Relaxed structures: HfNBr on In2Se3-oct

In the stack, the two sheets are strained by up to about 3% to share a cell.

The stack (Br8Hf8In6N8Se9), relaxed in r2SCAN+rVV10:
39
Lattice="7.0965 0 0 3.5483 6.1458 0 0 0 30.782" pbc="T T F"
Se 0 0 7.03
Se 3.548 2.049 7.03
Se 7.097 4.097 7.031
In 2.365 0.001 8.237
In 5.914 2.048 8.237
In 2.366 4.097 8.237
Se 2.365 0.001 10.756
Se 5.914 2.047 10.755
Se 2.366 4.098 10.756
In 4.732 0.004 12.43
In 1.186 2.046 12.429
In 4.727 4.096 12.428
Se 0.001 0 13.723
Se 3.551 2.05 13.724
Se 7.092 4.095 13.699
Br 2.079 1.192 17.209
Br 5.629 1.196 17.207
Br 3.859 4.264 17.207
Br 7.411 4.27 17.239
Hf 3.859 2.219 19.199
Hf 7.407 2.219 19.203
Hf 5.633 5.292 19.203
Hf 9.18 5.291 19.203
N 0.309 0.17 19.653
N 3.858 0.172 19.654
N 2.086 3.242 19.654
N 5.631 3.243 19.654
N 3.859 2.219 21.383
N 7.407 2.219 21.382
N 5.633 5.292 21.382
N 9.18 5.291 21.382
Hf 0.31 0.17 21.83
Hf 3.858 0.171 21.831
Hf 2.085 3.243 21.83
Hf 5.632 3.243 21.83
Br 2.084 1.194 23.824
Br 5.633 1.194 23.824
Br 3.858 4.267 23.824
Br 7.406 4.267 23.824
